Relaxed point defects in BaGaBO3F2 (P63/m)

Each is one defect in a periodic cell, named by the atoms that it adds and removes. Nearby atoms may have rearranged, and its site needn't be the most stable one. Unless it was free, the lattice is the bulk crystal's, which may come from another functional.

K in place of one Ba atom (B8Ba7F16Ga8KO24, charge -1), loosely relaxed in r2SCAN:
64
Lattice="0 0 9.5788 9.7883 0 0 4.8942 8.4769 0" pbc="T T T"
F 4.899 2.827 0.417
F 9.78 2.897 0.44
F 7.408 7.038 0.442
F 12.182 7.029 0.444
O 1.689 0.273 2.438
O 6.573 0.288 2.38
O 3.828 1.311 2.374
O 8.713 1.328 2.433
B 2.453 1.403 2.393
B 7.351 1.422 2.389
O 1.86 2.643 2.382
O 6.744 2.658 2.373
Ga 4.896 2.827 2.377
Ga 9.795 2.823 2.375
O 4.119 4.511 2.374
O 9.011 4.521 2.426
O 6.258 5.547 2.384
O 11.16 5.544 2.424
B 4.887 5.655 2.391
B 9.79 5.651 2.423
O 4.287 6.88 2.435
O 9.198 6.89 2.425
Ga 7.335 7.065 2.376
Ga 12.241 7.072 2.379
F 4.898 2.827 4.342
F 9.823 2.842 4.361
F 7.343 7.026 4.362
F 12.205 7.092 4.365
Ba 4.888 0.005 4.783
Ba 2.453 4.243 4.789
Ba 7.342 4.239 4.79
Ba 4.903 8.47 4.793
F 2.478 1.39 5.204
F 7.347 1.447 5.196
F 4.863 5.633 5.2
F 9.791 5.653 5.222
O 5.488 1.586 7.143
O 10.398 1.599 7.129
B 4.896 2.825 7.141
O 3.526 2.932 7.142
O 5.672 3.957 7.141
O 5.976 7.151 7.129
O 12.995 8.205 7.13
Ga 2.445 1.404 7.192
Ga 7.351 1.415 7.182
B 9.798 2.823 7.174
O 8.427 2.931 7.183
O 10.568 3.966 7.193
Ga 9.79 5.65 7.19
Ga 4.891 5.659 7.187
O 7.944 5.821 7.192
O 12.827 5.831 7.184
B 7.337 7.057 7.173
B 12.235 7.072 7.176
O 10.86 7.167 7.193
O 8.117 8.19 7.181
F 7.276 1.44 9.12
F 2.505 1.453 9.127
F 4.907 5.576 9.123
F 9.792 5.649 9.148
Ba 12.236 4.242 9.568
Ba 7.35 4.251 9.572
K 4.902 8.474 9.57
Ba 9.778 8.469 9.574

K in place of one Ba atom (B8Ba7F16Ga8KO24, charge +1), loosely relaxed in r2SCAN:
64
Lattice="0 0 9.5788 9.7883 0 0 4.8942 8.4769 0" pbc="T T T"
Ba 9.781 8.475 0.031
Ba 2.459 4.167 0.081
Ba 7.322 4.247 0.087
K 4.917 8.401 0.157
F 4.86 2.783 0.405
F 9.769 2.919 0.426
F 7.433 7.028 0.437
F 12.153 6.983 0.386
Ga 12.212 7.039 2.347
O 1.678 0.247 2.433
O 6.57 0.258 2.378
O 3.81 1.277 2.373
O 8.704 1.306 2.419
B 2.435 1.377 2.389
B 7.345 1.394 2.381
O 1.845 2.619 2.39
O 6.73 2.628 2.375
Ga 4.886 2.784 2.365
Ga 9.777 2.806 2.363
O 4.128 4.474 2.374
O 9.002 4.508 2.419
O 11.16 5.506 2.407
B 4.878 5.629 2.385
O 6.25 5.551 2.387
B 9.79 5.631 2.412
O 4.254 6.841 2.418
O 9.218 6.876 2.413
Ga 7.36 7.05 2.369
F 4.868 2.777 4.338
F 9.785 2.837 4.356
F 7.366 7.025 4.352
F 12.195 7.04 4.38
Ba 4.889 8.416 4.631
Ba 2.459 4.179 4.692
Ba 7.316 4.241 4.686
Ba 9.786 8.47 4.729
F 4.911 5.605 5.246
F 2.286 1.403 5.313
F 7.337 1.362 5.296
F 9.802 5.648 5.295
O 5.478 1.547 7.15
O 5.698 3.89 7.139
O 5.989 7.262 7.104
O 9.034 0.645 7.221
Ga 2.471 1.368 7.203
Ga 7.344 1.63 7.205
O 10.151 1.616 7.173
B 4.879 2.788 7.15
O 3.511 2.917 7.157
B 9.692 2.954 7.179
O 8.372 3.197 7.177
O 10.638 3.925 7.172
Ga 9.638 5.549 7.179
Ga 5.127 5.639 7.188
O 7.837 5.83 7.182
O 13.024 5.939 7.185
B 12.021 6.669 7.204
B 7.339 7.11 7.159
O 10.868 7.178 7.185
O 8.183 8.188 7.178
F 2.323 1.441 9.068
F 7.252 1.424 9.087
F 4.962 5.569 9.088
F 9.804 5.642 9.061
